Relaxed surfaces of NiRh3 (Cmcm)

Miller indices refer to the conventional cell with roughly a = 5.3 Å, b = 18.5 Å, c = 4.3 Å. A slab's termination, or an adsorbate's site, needn't be the most stable one. Unless it was free, the lattice is the bulk crystal's, which may come from another functional.

A (001) slab (8 Ni and 24 Rh atoms, net moment 20 μB), relaxed in RPBE:
32
Lattice="5.3968 0 0 2.6984 9.3587 0 0 0 20.8743" pbc="T T F"
Rh 1.352 0.776 7.21
Rh 4.044 0.776 7.21
Rh 2.698 3.1 7.205
Ni 5.397 3.109 7.238
Rh 4.048 5.459 7.207
Rh 6.745 5.46 7.207
Rh 2.698 7.78 7.218
Ni 5.397 7.814 7.235
Ni 2.698 1.552 9.34
Ni 2.698 6.235 9.347
Rh 5.397 1.581 9.358
Rh 1.345 3.89 9.356
Rh 4.051 3.891 9.356
Rh 5.396 6.27 9.354
Rh 4.063 8.571 9.361
Rh 6.729 8.57 9.362
Rh 1.366 0.788 11.513
Rh 4.032 0.788 11.513
Rh 2.699 3.089 11.521
Ni 5.397 3.123 11.528
Rh 4.045 5.468 11.518
Rh 6.75 5.468 11.518
Rh 2.698 7.778 11.516
Ni 5.397 7.807 11.534
Ni 2.698 1.545 13.639
Ni 2.699 6.249 13.636
Rh 5.397 1.579 13.657
Rh 1.35 3.898 13.667
Rh 4.047 3.9 13.667
Rh 5.397 6.258 13.67
Rh 4.051 8.582 13.665
Rh 6.743 8.583 13.665

A (001) slab with N added as an adsorbate (1 N, 8 Ni and 24 Rh atoms, net moment 17.4 μB), relaxed in RPBE with the first 16 atoms held:
33
Lattice="5.3968 0 0 2.6984 9.3587 0 0 0 20.8743" pbc="T T F"
Rh 1.352 0.776 5.96
Rh 4.044 0.776 5.96
Rh 2.698 3.1 5.955
Ni 5.397 3.109 5.988
Rh 4.048 5.459 5.957
Rh 6.745 5.46 5.957
Rh 2.698 7.78 5.968
Ni 5.397 7.814 5.985
Ni 2.698 1.552 8.09
Rh 5.397 1.581 8.108
Rh 1.345 3.89 8.106
Rh 4.051 3.891 8.106
Ni 2.698 6.235 8.097
Rh 5.396 6.27 8.104
Rh 4.063 8.571 8.111
Rh 6.729 8.57 8.112
Rh 1.365 0.775 10.262
Rh 4.032 0.774 10.263
Rh 2.699 3.089 10.266
Ni 5.397 3.119 10.28
Rh 4.059 5.472 10.268
Rh 6.738 5.473 10.268
Rh 2.7 7.79 10.276
Ni 5.398 7.801 10.255
Ni 2.699 1.605 12.372
Rh 5.398 1.583 12.415
Rh 1.352 3.879 12.416
Rh 4.045 3.878 12.418
Ni 2.701 6.177 12.354
Rh 5.398 6.191 12.511
Rh 4.026 8.61 12.496
Rh 6.768 8.609 12.496
N 5.397 7.787 13.525

A (001) slab with O added as an adsorbate (8 Ni, 1 O and 24 Rh atoms, net moment 17.2 μB), relaxed in RPBE with the first 16 atoms held:
33
Lattice="5.3968 0 0 2.6984 9.3587 0 0 0 20.8743" pbc="T T F"
Rh 1.352 0.776 5.96
Rh 4.044 0.776 5.96
Rh 2.698 3.1 5.955
Ni 5.397 3.109 5.988
Rh 4.048 5.459 5.957
Rh 6.745 5.46 5.957
Rh 2.698 7.78 5.968
Ni 5.397 7.814 5.985
Ni 2.698 1.552 8.09
Rh 5.397 1.581 8.108
Rh 1.345 3.89 8.106
Rh 4.051 3.891 8.106
Ni 2.698 6.235 8.097
Rh 5.396 6.27 8.104
Rh 4.063 8.571 8.111
Rh 6.729 8.57 8.112
Rh 1.368 0.778 10.258
Rh 4.03 0.777 10.259
Rh 2.699 3.091 10.265
Ni 5.397 3.119 10.275
Rh 4.059 5.474 10.265
Rh 6.739 5.475 10.265
Rh 2.7 7.79 10.27
Ni 5.398 7.803 10.255
Ni 2.701 6.197 12.348
Ni 2.699 1.61 12.369
Rh 5.398 1.578 12.402
Rh 1.344 3.893 12.409
Rh 4.052 3.892 12.41
Rh 5.398 6.204 12.496
Rh 4.02 8.616 12.483
Rh 6.773 8.614 12.484
O 5.396 7.806 13.663

A (001) slab with O added as an adsorbate (8 Ni, 1 O and 24 Rh atoms, net moment 17.4 μB), relaxed in RPBE with the first 16 atoms held:
33
Lattice="5.3968 0 0 2.6984 9.3587 0 0 0 20.8743" pbc="T T F"
Rh 1.352 0.776 5.96
Rh 4.044 0.776 5.96
Rh 2.698 3.1 5.955
Ni 5.397 3.109 5.988
Rh 4.048 5.459 5.957
Rh 6.745 5.46 5.957
Rh 2.698 7.78 5.968
Ni 5.397 7.814 5.985
Ni 2.698 1.552 8.09
Rh 5.397 1.581 8.108
Rh 1.345 3.89 8.106
Rh 4.051 3.891 8.106
Ni 2.698 6.235 8.097
Rh 5.396 6.27 8.104
Rh 4.063 8.571 8.111
Rh 6.729 8.57 8.112
Rh 1.364 0.797 10.257
Rh 4.034 0.798 10.257
Rh 2.699 3.109 10.265
Ni 5.398 3.134 10.292
Rh 4.052 5.459 10.265
Rh 6.742 5.459 10.265
Rh 2.699 7.761 10.283
Ni 5.397 7.815 10.278
Ni 2.699 1.512 12.374
Rh 5.397 1.616 12.398
Rh 5.396 6.335 12.404
Rh 4.047 8.603 12.407
Rh 6.75 8.604 12.406
Rh 1.314 3.9 12.502
Rh 4.086 3.898 12.501
Ni 2.699 6.284 12.487
O 2.699 4.801 13.616

A (001) slab with O added as an adsorbate (8 Ni, 1 O and 24 Rh atoms, net moment 17.8 μB), relaxed in RPBE with the first 16 atoms held:
33
Lattice="5.3968 0 0 2.6984 9.3587 0 0 0 20.8743" pbc="T T F"
Rh 1.352 0.776 5.96
Rh 4.044 0.776 5.96
Rh 2.698 3.1 5.955
Ni 5.397 3.109 5.988
Rh 4.048 5.459 5.957
Rh 6.745 5.46 5.957
Rh 2.698 7.78 5.968
Ni 5.397 7.814 5.985
Ni 2.698 1.552 8.09
Rh 5.397 1.581 8.108
Rh 1.345 3.89 8.106
Rh 4.051 3.891 8.106
Ni 2.698 6.235 8.097
Rh 5.396 6.27 8.104
Rh 4.063 8.571 8.111
Rh 6.729 8.57 8.112
Rh 2.699 3.095 10.25
Rh 1.374 0.792 10.267
Rh 4.025 0.792 10.267
Ni 5.397 3.134 10.282
Rh 4.046 5.454 10.263
Rh 6.75 5.454 10.263
Rh 2.7 7.778 10.256
Ni 5.397 7.792 10.285
Rh 5.399 1.529 12.391
Ni 2.7 6.297 12.359
Rh 5.398 6.263 12.431
Rh 4.058 8.57 12.407
Rh 6.737 8.57 12.405
Ni 2.699 1.511 12.495
Rh 1.311 3.936 12.486
Rh 4.086 3.934 12.487
O 2.699 3.029 13.586
